Relaxed structures: Ti5Si3 on Si(110), with segregated In

The contact is strained to fit the semiconductor's face, in one or more orientations, and the learned potential PET-MAD chose the terminations. DFT then relaxed each cell, with the semiconductor's middle held.

A periodic cell with two interfaces (In2Si60Ti22), relaxed in r2SCAN:
84
Lattice="0 5.4397 0 -7.6929 0 0 -1.9402 -1.6148 36.7264" pbc="T T T"
Si -5.77 2.72 0
Si -1.923 2.72 0
Si -3.846 4.08 0
Si 0 4.08 0
Si -7.693 0 1.923
Si -3.846 0 1.923
Si -5.77 1.36 1.923
Si -1.923 1.36 1.923
Si -5.77 2.72 3.846
Si -1.923 2.72 3.846
Si -7.693 4.08 3.846
Si -3.846 4.08 3.846
Si -1.927 1.337 5.749
Si -7.683 -0.016 5.81
Si -3.875 0.012 5.756
Si -5.784 1.358 5.759
Si -1.955 2.795 7.568
Si -5.771 2.648 7.716
Si -7.674 4.024 7.734
Si -3.896 4.074 7.655
Si -4.011 -0.193 9.697
Si -5.916 1.327 9.687
In -1.841 1.507 9.704
Si -7.639 -0.284 9.817
Si -4.524 3.967 11.595
Si -4.516 1.288 11.702
Ti -2.412 -0.09 12
Ti -6.589 2.61 12.011
Si -1.575 2.633 12.103
Si -7.411 -0.244 12.169
Ti -5.399 -0.127 13.678
Ti -3.579 2.646 13.656
Ti -8.339 1.221 14.111
Ti -8.358 3.93 14.163
Si -2.95 -0.106 14.547
Si -6.043 2.572 14.545
Si -6.843 -0.133 15.891
Si -2.17 2.558 15.886
Ti -4.51 1.23 16.239
Ti -4.496 3.95 16.228
Ti -1.585 -0.135 16.81
Ti -7.427 2.582 16.802
Ti -6.306 -0.131 18.36
Si -3.637 -0.135 18.36
Si -5.378 2.588 18.359
Ti -2.702 2.585 18.36
Ti -1.588 -0.13 19.911
Ti -7.43 2.594 19.916
Ti -4.498 1.223 20.49
Ti -4.515 3.943 20.48
Si -6.847 -0.128 20.829
Si -2.174 2.617 20.833
Si -2.956 -0.162 22.173
Si -6.05 2.597 22.175
Ti -8.366 1.244 22.558
Ti -8.345 3.952 22.607
Ti -5.406 -0.14 23.044
Ti -3.586 2.527 23.063
Si -7.42 -0.023 24.55
Si -1.584 2.544 24.617
Ti -2.421 -0.176 24.719
Ti -6.599 2.562 24.71
Si -4.525 3.883 25.02
Si -4.532 1.211 25.125
Si -7.641 0.031 26.901
Si -4.019 -0.07 27.023
In -1.842 3.677 27.018
Si -5.925 3.851 27.036
Si -7.684 1.158 28.989
Si -5.78 2.534 29.008
Si -3.906 1.107 29.065
Si -1.965 2.388 29.154
Si -7.696 -0.241 30.915
Si -3.887 -0.267 30.968
Si -5.796 3.824 30.966
Si -1.94 3.845 30.975
Si -7.71 1.105 32.88
Si -3.863 1.105 32.88
Si -5.787 2.465 32.88
Si -1.94 2.465 32.88
Si -7.71 -0.255 34.803
Si -3.863 -0.255 34.803
Si -5.787 3.825 34.803
Si -1.94 3.825 34.803
